Relaxed structures from a DFT study of interstitial F at the threading edge (a-type) dislocation in GaN (P63mc)

They can include metastable forms and reference structures, such as a clean host or a free molecule. Learned potentials proposed many of the starting structures, and made any amorphous part.

The defect in the perfect supercell (FGa336N336, net moment 1 μB), relaxed in r2SCAN:
673
Lattice="17.5099 -19.2996 0 20.6935 19.2996 0 0 0 10.3674" pbc="T T T"
Ga 15.949 -14.724 0.007
Ga 35.052 1.821 0.007
F 16.368 -16.802 0.924
N 19.09 -14.714 1.934
N 22.288 -14.705 1.946
N 17.514 -11.929 1.946
N 20.699 -11.944 1.944
N 23.881 -11.947 1.947
N 9.551 -9.19 1.95
N 12.73 -9.181 1.95
N 19.107 -9.183 1.947
N 22.29 -9.188 1.947
N 25.472 -9.19 1.947
N 7.961 -6.435 1.95
N 11.142 -6.43 1.95
N 14.327 -6.429 1.95
N 17.512 -6.429 1.949
N 20.697 -6.43 1.948
N 23.88 -6.432 1.948
N 27.062 -6.435 1.948
N 30.244 -6.438 1.948
N 6.371 -3.68 1.95
N 9.553 -3.676 1.949
N 12.736 -3.675 1.949
N 15.92 -3.674 1.949
N 19.104 -3.674 1.949
N 22.287 -3.675 1.948
N 25.469 -3.677 1.948
N 28.652 -3.679 1.948
N 31.833 -3.685 1.947
N 1.615 -0.944 1.946
N 7.965 -0.92 1.95
N 11.146 -0.919 1.949
N 14.329 -0.918 1.949
N 17.512 -0.918 1.949
N 20.694 -0.918 1.949
N 23.877 -0.919 1.949
N 27.058 -0.92 1.949
N 30.239 -0.923 1.95
N 33.415 -0.931 1.946
N 36.614 -0.905 1.934
N 3.216 1.831 1.946
N 6.385 1.84 1.947
N 9.559 1.838 1.948
N 12.739 1.838 1.948
N 15.92 1.838 1.948
N 19.103 1.838 1.949
N 22.285 1.838 1.949
N 25.465 1.838 1.949
N 28.643 1.838 1.949
N 31.813 1.837 1.95
N 7.963 4.596 1.948
N 11.146 4.595 1.948
N 14.329 4.594 1.948
N 17.512 4.594 1.948
N 20.695 4.594 1.949
N 23.877 4.594 1.949
N 27.06 4.595 1.95
N 33.425 4.597 1.947
N 19.103 7.35 1.948
N 9.554 7.352 1.948
N 12.737 7.35 1.948
N 15.92 7.35 1.948
N 22.286 7.35 1.949
N 25.47 7.351 1.949
N 28.653 7.351 1.95
N 11.144 10.107 1.948
N 14.328 10.106 1.948
N 17.512 10.106 1.948
N 20.695 10.106 1.948
N 23.879 10.106 1.949
N 27.062 10.106 1.949
N 15.919 12.861 1.947
N 19.103 12.862 1.947
N 22.287 12.862 1.948
N 25.472 12.859 1.948
N 17.511 15.617 1.944
N 20.695 15.621 1.947
N 23.884 15.607 1.947
N 15.918 -14.639 1.987
N 11.141 -11.946 1.951
N 14.315 -11.926 1.95
N 15.919 -9.183 1.95
N 4.785 -0.925 1.952
N 34.963 1.806 1.987
N 30.242 4.595 1.95
N 17.598 -17.512 2.537
Ga 14.327 -15.624 2.576
Ga 20.692 -15.625 2.577
Ga 12.735 -12.865 2.588
Ga 19.1 -12.858 2.571
Ga 22.288 -12.864 2.584
Ga 15.91 -12.824 2.598
Ga 11.143 -10.109 2.588
Ga 14.322 -10.096 2.589
Ga 17.515 -10.097 2.588
Ga 20.696 -10.105 2.585
Ga 23.88 -10.108 2.586
Ga 27.063 -10.11 2.586
Ga 9.553 -7.353 2.588
Ga 25.47 -7.352 2.586
Ga 28.653 -7.355 2.587
Ga 12.734 -7.347 2.589
Ga 15.92 -7.347 2.588
Ga 19.105 -7.346 2.587
Ga 22.288 -7.35 2.586
Ga 4.783 -4.606 2.588
Ga 7.964 -4.598 2.588
Ga 11.145 -4.594 2.588
Ga 14.328 -4.593 2.588
Ga 17.512 -4.592 2.587
Ga 20.696 -4.593 2.587
Ga 23.878 -4.594 2.587
Ga 27.06 -4.597 2.587
Ga 30.242 -4.6 2.587
Ga 3.204 -1.865 2.588
Ga 6.378 -1.844 2.59
Ga 9.556 -1.839 2.588
Ga 12.738 -1.838 2.588
Ga 15.92 -1.837 2.588
Ga 19.103 -1.837 2.587
Ga 22.286 -1.837 2.587
Ga 25.468 -1.839 2.587
Ga 28.649 -1.841 2.588
Ga 31.828 -1.848 2.587
Ga 35.013 -1.841 2.571
Ga 1.716 0.847 2.645
Ga 4.808 0.915 2.588
Ga 7.972 0.918 2.588
Ga 11.149 0.919 2.587
Ga 14.33 0.919 2.587
Ga 17.512 0.919 2.587
Ga 20.694 0.919 2.587
Ga 23.876 0.919 2.588
Ga 27.055 0.918 2.588
Ga 30.23 0.916 2.589
Ga 33.387 0.905 2.598
Ga 6.372 3.678 2.586
Ga 9.555 3.676 2.587
Ga 12.738 3.676 2.587
Ga 15.92 3.675 2.587
Ga 19.103 3.675 2.587
Ga 22.286 3.675 2.587
Ga 25.469 3.675 2.588
Ga 28.652 3.675 2.588
Ga 31.835 3.674 2.587
Ga 7.963 6.434 2.586
Ga 11.145 6.433 2.587
Ga 14.328 6.432 2.587
Ga 17.512 6.431 2.587
Ga 20.695 6.431 2.587
Ga 23.878 6.431 2.588
Ga 27.062 6.432 2.588
Ga 30.245 6.432 2.588
Ga 12.736 9.188 2.586
Ga 15.919 9.188 2.586
Ga 19.103 9.187 2.587
Ga 22.287 9.187 2.587
Ga 25.471 9.187 2.588
Ga 28.655 9.188 2.588
Ga 14.326 11.944 2.586
Ga 17.511 11.944 2.586
Ga 20.694 11.943 2.586
Ga 23.879 11.943 2.587
Ga 27.065 11.942 2.588
Ga 15.916 14.699 2.585
Ga 19.102 14.7 2.585
Ga 22.286 14.698 2.587
Ga 20.694 17.463 2.577
Ga 17.497 -15.571 2.659
Ga 36.56 0.904 2.659
N 14.318 -15.619 4.531
N 20.703 -15.624 4.529
N 12.734 -12.862 4.543
N 22.29 -12.863 4.538
N 15.914 -12.835 4.548
N 19.108 -12.847 4.524
N 11.143 -10.107 4.542
N 14.324 -10.097 4.543
N 17.513 -10.099 4.541
N 20.698 -10.1 4.538
N 23.88 -10.108 4.539
N 27.062 -10.11 4.539
N 9.553 -7.352 4.542
N 25.47 -7.352 4.54
N 28.652 -7.355 4.54
N 12.735 -7.347 4.542
N 15.92 -7.346 4.541
N 19.104 -7.346 4.54
N 22.288 -7.348 4.539
N 4.782 -4.602 4.541
N 7.963 -4.597 4.542
N 11.145 -4.593 4.541
N 14.328 -4.592 4.541
N 17.512 -4.592 4.541
N 20.695 -4.592 4.54
N 23.878 -4.594 4.54
N 27.06 -4.597 4.54
N 30.241 -4.6 4.54
N 3.194 -1.85 4.542
N 35.007 -1.853 4.524
N 6.373 -1.841 4.543
N 9.555 -1.839 4.541
N 12.737 -1.837 4.541
N 15.92 -1.837 4.541
N 19.103 -1.837 4.54
N 22.286 -1.837 4.54
N 25.468 -1.839 4.541
N 28.649 -1.842 4.541
N 31.829 -1.846 4.541
N 4.791 0.916 4.542
N 7.968 0.917 4.541
N 11.148 0.918 4.541
N 14.329 0.919 4.541
N 17.512 0.919 4.54
N 20.694 0.919 4.541
N 23.876 0.919 4.541
N 27.056 0.917 4.541
N 30.232 0.915 4.542
N 33.399 0.907 4.548
N 6.374 3.675 4.539
N 9.555 3.675 4.54
N 12.737 3.675 4.54
N 15.92 3.675 4.54
N 19.103 3.676 4.54
N 22.286 3.675 4.541
N 25.469 3.675 4.541
N 28.651 3.675 4.542
N 31.832 3.674 4.542
N 7.962 6.433 4.539
N 11.145 6.432 4.54
N 14.328 6.432 4.54
N 17.512 6.432 4.54
N 20.695 6.432 4.54
N 23.878 6.432 4.541
N 27.061 6.432 4.541
N 30.244 6.433 4.542
N 12.735 9.188 4.54
N 15.919 9.187 4.54
N 19.103 9.188 4.54
N 22.287 9.188 4.54
N 25.471 9.188 4.541
N 28.654 9.189 4.542
N 14.325 11.942 4.539
N 17.51 11.943 4.539
N 20.695 11.943 4.539
N 23.88 11.944 4.54
N 27.064 11.944 4.541
N 15.913 14.696 4.537
N 19.102 14.698 4.538
N 22.289 14.698 4.54
N 20.699 17.453 4.529
N 17.51 -15.578 4.614
N 1.635 0.894 4.603
N 36.573 0.896 4.614
Ga 17.509 -17.461 5.152
Ga 15.889 -14.673 5.175
Ga 19.129 -14.676 5.168
Ga 22.294 -14.7 5.174
Ga 11.142 -11.946 5.181
Ga 14.32 -11.932 5.186
Ga 17.513 -11.937 5.181
Ga 20.699 -11.937 5.173
Ga 23.882 -11.945 5.177
Ga 9.552 -9.191 5.181
Ga 12.733 -9.184 5.182
Ga 15.919 -9.184 5.18
Ga 19.105 -9.184 5.179
Ga 22.29 -9.185 5.177
Ga 25.472 -9.189 5.178
Ga 7.962 -6.435 5.18
Ga 11.143 -6.431 5.181
Ga 14.327 -6.43 5.18
Ga 17.512 -6.43 5.179
Ga 20.696 -6.43 5.179
Ga 23.88 -6.431 5.178
Ga 27.062 -6.434 5.178
Ga 30.244 -6.437 5.178
Ga 6.372 -3.68 5.181
Ga 9.554 -3.677 5.18
Ga 12.737 -3.675 5.18
Ga 15.92 -3.674 5.18
Ga 19.103 -3.674 5.179
Ga 22.287 -3.675 5.179
Ga 25.469 -3.676 5.179
Ga 28.651 -3.679 5.179
Ga 31.833 -3.682 5.178
Ga 1.598 -0.951 5.192
Ga 36.601 -0.957 5.168
Ga 4.782 -0.923 5.181
Ga 7.965 -0.921 5.18
Ga 11.147 -0.919 5.18
Ga 14.329 -0.919 5.179
Ga 17.512 -0.918 5.179
Ga 20.695 -0.918 5.179
Ga 23.877 -0.919 5.179
Ga 27.059 -0.92 5.18
Ga 30.24 -0.922 5.18
Ga 33.421 -0.927 5.18
Ga 3.214 1.849 5.192
Ga 6.381 1.839 5.181
Ga 9.558 1.838 5.18
Ga 12.739 1.838 5.179
Ga 15.921 1.838 5.179
Ga 19.103 1.838 5.179
Ga 22.285 1.838 5.179
Ga 25.467 1.837 5.18
Ga 28.646 1.837 5.181
Ga 31.82 1.836 5.186
Ga 34.979 1.847 5.175
Ga 7.965 4.596 5.178
Ga 11.147 4.595 5.179
Ga 14.329 4.594 5.179
Ga 17.512 4.594 5.179
Ga 20.695 4.594 5.179
Ga 23.878 4.594 5.18
Ga 27.061 4.594 5.18
Ga 30.243 4.595 5.18
Ga 33.423 4.598 5.18
Ga 19.103 7.35 5.179
Ga 22.287 7.35 5.179
Ga 25.47 7.35 5.18
Ga 9.554 7.352 5.178
Ga 12.737 7.351 5.178
Ga 15.92 7.35 5.179
Ga 28.654 7.351 5.18
Ga 11.144 10.108 5.178
Ga 14.327 10.105 5.178
Ga 17.511 10.105 5.178
Ga 20.695 10.105 5.179
Ga 23.879 10.105 5.179
Ga 27.063 10.106 5.18
Ga 15.917 12.86 5.177
Ga 19.102 12.86 5.177
Ga 22.287 12.86 5.178
Ga 25.473 12.86 5.18
Ga 17.504 15.613 5.173
Ga 20.694 15.613 5.174
Ga 23.884 15.611 5.181
N 17.509 -17.461 7.13
N 15.89 -14.68 7.114
N 19.148 -14.672 7.101
N 22.298 -14.701 7.128
N 11.142 -11.946 7.134
N 14.322 -11.937 7.138
N 17.514 -11.943 7.134
N 20.704 -11.935 7.127
N 23.884 -11.945 7.13
N 9.551 -9.19 7.134
N 12.733 -9.185 7.135
N 15.919 -9.186 7.133
N 19.105 -9.185 7.132
N 22.292 -9.184 7.13
N 25.473 -9.189 7.131
N 7.961 -6.434 7.133
N 11.143 -6.431 7.134
N 14.327 -6.431 7.133
N 17.512 -6.43 7.133
N 20.696 -6.43 7.132
N 23.88 -6.431 7.131
N 27.062 -6.434 7.132
N 30.245 -6.437 7.131
N 6.37 -3.678 7.134
N 9.552 -3.676 7.133
N 12.736 -3.675 7.133
N 15.92 -3.675 7.133
N 19.103 -3.674 7.132
N 22.287 -3.675 7.132
N 25.47 -3.676 7.132
N 28.652 -3.678 7.132
N 31.835 -3.682 7.131
N 36.607 -0.976 7.101
N 1.594 -0.938 7.141
N 4.778 -0.921 7.135
N 7.962 -0.92 7.133
N 11.145 -0.919 7.133
N 14.328 -0.919 7.133
N 17.511 -0.918 7.133
N 20.695 -0.919 7.132
N 23.877 -0.919 7.133
N 27.06 -0.92 7.133
N 30.242 -0.922 7.133
N 33.427 -0.925 7.134
N 3.201 1.845 7.141
N 6.375 1.838 7.134
N 9.556 1.838 7.133
N 12.738 1.838 7.132
N 15.92 1.838 7.132
N 19.103 1.838 7.132
N 22.285 1.838 7.133
N 25.467 1.838 7.133
N 28.648 1.837 7.134
N 31.826 1.837 7.138
N 34.985 1.85 7.114
N 7.966 4.596 7.131
N 11.147 4.594 7.132
N 14.329 4.594 7.132
N 17.512 4.594 7.132
N 20.695 4.594 7.132
N 23.878 4.594 7.133
N 27.06 4.594 7.133
N 30.242 4.595 7.134
N 33.424 4.598 7.134
N 15.92 7.349 7.132
N 19.103 7.349 7.132
N 22.287 7.35 7.132
N 9.555 7.352 7.131
N 12.737 7.35 7.132
N 25.47 7.35 7.133
N 28.653 7.351 7.134
N 11.145 10.108 7.131
N 14.327 10.105 7.131
N 17.511 10.104 7.131
N 20.695 10.105 7.132
N 23.879 10.105 7.132
N 27.062 10.107 7.133
N 15.917 12.858 7.13
N 19.103 12.858 7.13
N 22.288 12.86 7.132
N 25.472 12.862 7.133
N 17.505 15.608 7.127
N 20.697 15.611 7.128
N 23.881 15.617 7.134
Ga 17.522 -15.557 7.649
Ga 36.56 0.875 7.649
Ga 1.612 0.907 7.723
Ga 14.323 -15.622 7.78
Ga 20.706 -15.612 7.772
Ga 12.734 -12.865 7.774
Ga 15.914 -12.855 7.781
Ga 22.291 -12.861 7.766
Ga 19.113 -12.847 7.771
Ga 11.144 -10.109 7.773
Ga 14.325 -10.102 7.775
Ga 17.512 -10.104 7.771
Ga 20.699 -10.1 7.769
Ga 23.881 -10.106 7.769
Ga 27.063 -10.109 7.77
Ga 9.553 -7.353 7.772
Ga 25.471 -7.351 7.77
Ga 28.653 -7.354 7.77
Ga 12.735 -7.349 7.773
Ga 15.92 -7.349 7.772
Ga 19.104 -7.348 7.771
Ga 22.289 -7.348 7.77
Ga 4.781 -4.601 7.772
Ga 7.962 -4.597 7.772
Ga 11.145 -4.595 7.772
Ga 14.328 -4.594 7.772
Ga 17.512 -4.593 7.771
Ga 20.695 -4.593 7.771
Ga 23.879 -4.594 7.771
Ga 27.061 -4.596 7.771
Ga 30.243 -4.599 7.77
Ga 35.009 -1.858 7.771
Ga 3.193 -1.849 7.777
Ga 6.372 -1.841 7.772
Ga 9.555 -1.839 7.772
Ga 12.737 -1.838 7.772
Ga 15.92 -1.837 7.771
Ga 19.103 -1.837 7.771
Ga 22.286 -1.837 7.771
Ga 25.469 -1.838 7.771
Ga 28.651 -1.84 7.771
Ga 31.833 -1.842 7.771
Ga 4.789 0.916 7.777
Ga 7.966 0.918 7.772
Ga 11.147 0.918 7.771
Ga 14.329 0.919 7.771
Ga 17.512 0.919 7.771
Ga 20.695 0.919 7.771
Ga 23.877 0.919 7.771
Ga 27.058 0.918 7.772
Ga 30.238 0.917 7.775
Ga 33.417 0.917 7.78
Ga 6.376 3.678 7.77
Ga 9.556 3.676 7.771
Ga 12.738 3.675 7.771
Ga 15.92 3.675 7.771
Ga 19.104 3.675 7.771
Ga 22.286 3.675 7.771
Ga 25.469 3.675 7.772
Ga 28.652 3.675 7.773
Ga 31.835 3.676 7.774
Ga 7.964 6.434 7.77
Ga 11.146 6.432 7.77
Ga 14.329 6.432 7.771
Ga 17.512 6.431 7.771
Ga 20.695 6.431 7.771
Ga 23.879 6.431 7.771
Ga 27.062 6.431 7.772
Ga 30.245 6.432 7.773
Ga 12.736 9.188 7.77
Ga 15.919 9.187 7.77
Ga 19.103 9.187 7.77
Ga 22.287 9.187 7.771
Ga 25.471 9.187 7.772
Ga 28.655 9.188 7.772
Ga 14.325 11.942 7.77
Ga 17.51 11.942 7.769
Ga 20.695 11.942 7.77
Ga 23.88 11.942 7.771
Ga 27.064 11.944 7.772
Ga 15.914 14.694 7.769
Ga 19.1 14.696 7.767
Ga 22.288 14.695 7.77
Ga 20.69 17.444 7.772
N 17.561 -15.532 9.566
N 36.558 0.829 9.566
N 14.337 -15.629 9.73
N 20.708 -15.62 9.724
N 12.737 -12.867 9.727
N 15.92 -12.864 9.731
N 22.292 -12.863 9.72
N 19.114 -12.847 9.724
N 11.144 -10.11 9.726
N 14.327 -10.104 9.727
N 17.512 -10.101 9.723
N 20.699 -10.1 9.722
N 23.881 -10.107 9.723
N 27.063 -10.11 9.723
N 9.553 -7.353 9.725
N 25.47 -7.352 9.723
N 28.652 -7.355 9.723
N 12.736 -7.349 9.725
N 15.92 -7.348 9.725
N 19.104 -7.347 9.724
N 22.288 -7.348 9.723
N 4.779 -4.597 9.725
N 7.962 -4.596 9.725
N 11.145 -4.594 9.725
N 14.328 -4.593 9.725
N 17.511 -4.592 9.724
N 20.695 -4.593 9.724
N 23.878 -4.594 9.724
N 27.06 -4.597 9.724
N 30.242 -4.6 9.723
N 35.01 -1.859 9.723
N 3.184 -1.837 9.729
N 6.37 -1.839 9.726
N 9.553 -1.838 9.725
N 12.737 -1.837 9.725
N 15.92 -1.837 9.724
N 19.103 -1.837 9.724
N 22.286 -1.837 9.724
N 25.468 -1.839 9.724
N 28.65 -1.841 9.725
N 31.831 -1.844 9.723
N 1.583 0.924 9.719
N 4.774 0.917 9.728
N 7.962 0.918 9.725
N 11.146 0.918 9.724
N 14.329 0.919 9.724
N 17.512 0.919 9.724
N 20.694 0.919 9.724
N 23.877 0.919 9.725
N 27.059 0.918 9.725
N 30.241 0.916 9.727
N 33.427 0.916 9.731
N 6.374 3.676 9.723
N 9.555 3.675 9.724
N 12.737 3.675 9.724
N 15.92 3.675 9.724
N 19.103 3.675 9.724
N 22.286 3.675 9.724
N 25.47 3.675 9.725
N 28.653 3.675 9.726
N 31.838 3.674 9.727
N 7.963 6.433 9.723
N 11.145 6.432 9.723
N 14.328 6.431 9.724
N 17.512 6.431 9.724
N 20.695 6.432 9.724
N 23.879 6.432 9.725
N 27.062 6.432 9.725
N 30.246 6.432 9.726
N 12.735 9.187 9.723
N 15.919 9.187 9.723
N 19.103 9.187 9.723
N 22.287 9.188 9.724
N 25.471 9.188 9.725
N 28.655 9.189 9.725
N 14.325 11.942 9.723
N 17.51 11.942 9.723
N 20.696 11.943 9.723
N 23.88 11.944 9.724
N 27.063 11.945 9.725
N 15.914 14.694 9.722
N 19.102 14.697 9.72
N 22.289 14.698 9.723
N 20.698 17.447 9.724
Ga 17.448 -17.426 9.901
Ga 19.111 -14.693 10.336
Ga 36.606 -0.933 10.336
Ga 22.296 -14.699 10.361
Ga 11.146 -11.949 10.365
Ga 14.329 -11.947 10.365
Ga 17.509 -11.941 10.361
Ga 20.703 -11.936 10.36
Ga 23.882 -11.945 10.361
Ga 9.553 -9.192 10.364
Ga 12.735 -9.188 10.364
Ga 15.919 -9.186 10.364
Ga 19.104 -9.185 10.361
Ga 22.29 -9.185 10.362
Ga 25.472 -9.189 10.362
Ga 7.962 -6.435 10.364
Ga 11.144 -6.432 10.364
Ga 14.328 -6.431 10.364
Ga 17.512 -6.43 10.363
Ga 20.696 -6.43 10.362
Ga 23.88 -6.431 10.362
Ga 27.062 -6.434 10.362
Ga 30.244 -6.437 10.362
Ga 6.371 -3.679 10.364
Ga 9.553 -3.677 10.364
Ga 12.737 -3.675 10.363
Ga 15.92 -3.675 10.363
Ga 19.103 -3.674 10.363
Ga 22.287 -3.675 10.363
Ga 25.47 -3.676 10.363
Ga 28.652 -3.678 10.362
Ga 31.834 -3.681 10.361
Ga 1.585 -0.924 10.362
Ga 4.779 -0.922 10.366
Ga 7.963 -0.92 10.364
Ga 11.146 -0.919 10.363
Ga 14.329 -0.919 10.363
Ga 17.512 -0.918 10.363
Ga 20.695 -0.919 10.363
Ga 23.878 -0.919 10.363
Ga 27.06 -0.92 10.363
Ga 30.242 -0.921 10.364
Ga 33.423 -0.922 10.361
Ga 3.184 1.846 10.362
Ga 6.372 1.839 10.362
Ga 9.555 1.838 10.363
Ga 12.738 1.838 10.363
Ga 15.92 1.838 10.363
Ga 19.103 1.838 10.363
Ga 22.286 1.838 10.363
Ga 25.468 1.837 10.363
Ga 28.651 1.837 10.364
Ga 31.837 1.835 10.365
Ga 7.965 4.596 10.362
Ga 11.147 4.595 10.362
Ga 14.329 4.594 10.363
Ga 17.512 4.594 10.363
Ga 20.695 4.594 10.363
Ga 23.878 4.594 10.363
Ga 27.062 4.594 10.364
Ga 30.247 4.593 10.365
Ga 33.437 4.59 10.361
Ga 15.92 7.35 10.362
Ga 19.104 7.35 10.362
Ga 22.287 7.35 10.363
Ga 25.471 7.35 10.363
Ga 9.554 7.352 10.362
Ga 12.737 7.35 10.362
Ga 28.655 7.35 10.364
Ga 11.144 10.108 10.362
Ga 14.327 10.105 10.362
Ga 17.511 10.105 10.362
Ga 20.695 10.105 10.362
Ga 23.88 10.105 10.363
Ga 27.063 10.106 10.363
Ga 15.916 12.859 10.361
Ga 19.102 12.86 10.361
Ga 22.288 12.86 10.362
Ga 25.472 12.862 10.363
Ga 17.505 15.609 10.36
Ga 20.695 15.611 10.362
Ga 23.879 15.618 10.362
